Relaxed point defects in FeV4Mn15N20 (P4/m)

Each is one defect in a periodic cell, named by the atoms that it adds and removes. Nearby atoms may have rearranged, and its site needn't be the most stable one. Unless it was free, the lattice is the bulk crystal's, which may come from another functional.

One N vacancy (Fe2Mn30N39V8, net moment 15.6 μB), relaxed in r2SCAN:
79
Lattice="0 0 8.4127 9.2808 0.0397 0 -9.2412 9.3028 0" pbc="T T T"
N 4.64 0.02 -0.001
Mn 2.755 0.974 0.009
V 5.511 1.85 0.011
N 0.95 1.921 0.047
Mn -0.921 2.764 0.008
N -2.79 3.677 0.004
V 1.812 3.82 0.003
V -1.772 5.523 0.003
N 2.83 5.666 0.004
Mn 0.961 6.578 0.008
N -0.91 7.422 0.047
V -5.471 7.493 0.011
Mn -2.715 8.368 0.009
N 7.45 0.939 0.052
N -7.411 8.403 0.052
Mn 4.64 0.02 2.103
N 2.736 0.946 2.103
Mn 7.397 0.964 2.103
Mn 0.934 1.876 2.103
N 5.557 1.893 2.103
N -0.915 2.735 2.103
Mn 3.69 2.846 2.103
Mn -2.793 3.673 2.103
N 1.902 3.813 2.103
N -4.621 4.651 2.103
Mn 0.02 4.671 2.103
N -1.862 5.529 2.103
Mn 2.833 5.67 2.103
Mn -3.65 6.496 2.103
N 0.954 6.608 2.103
N -5.517 7.449 2.103
Mn -0.894 7.466 2.103
Mn -7.357 8.378 2.103
N -2.697 8.397 2.103
N 4.64 0.02 4.207
N 7.45 0.939 4.155
Mn 2.755 0.974 4.197
V 5.511 1.85 4.195
N 0.95 1.921 4.16
Mn -0.921 2.764 4.198
N 3.685 2.85 4.208
N -2.79 3.677 4.202
V 1.812 3.82 4.203
Mn -4.621 4.651 4.211
N 0.02 4.671 4.212
V -1.772 5.523 4.203
N 2.83 5.666 4.202
N -3.645 6.493 4.208
Mn 0.961 6.578 4.198
N -0.91 7.422 4.16
V -5.471 7.493 4.195
N -7.411 8.403 4.155
Mn -2.715 8.368 4.197
Fe 0 0 4.27
N 0 0 6.31
Mn 4.64 0.02 6.31
Mn 7.438 0.945 6.31
N 2.783 0.969 6.31
Mn 0.937 1.882 6.31
N 5.568 1.871 6.31
N -0.915 2.796 6.31
Mn 3.718 2.821 6.31
Mn -2.785 3.685 6.31
N 1.871 3.752 6.31
N -4.621 4.651 6.31
Mn 0.02 4.671 6.31
N -1.831 5.59 6.31
Mn 2.825 5.658 6.31
Mn -3.678 6.521 6.31
N 0.955 6.546 6.31
N -5.528 7.471 6.31
Mn -0.898 7.461 6.31
Mn -7.399 8.397 6.31
N -2.744 8.373 6.31
Fe 0 0 8.349
N 3.685 2.85 8.411
Mn -4.621 4.651 8.408
N 0.02 4.671 8.407
N -3.645 6.493 8.411
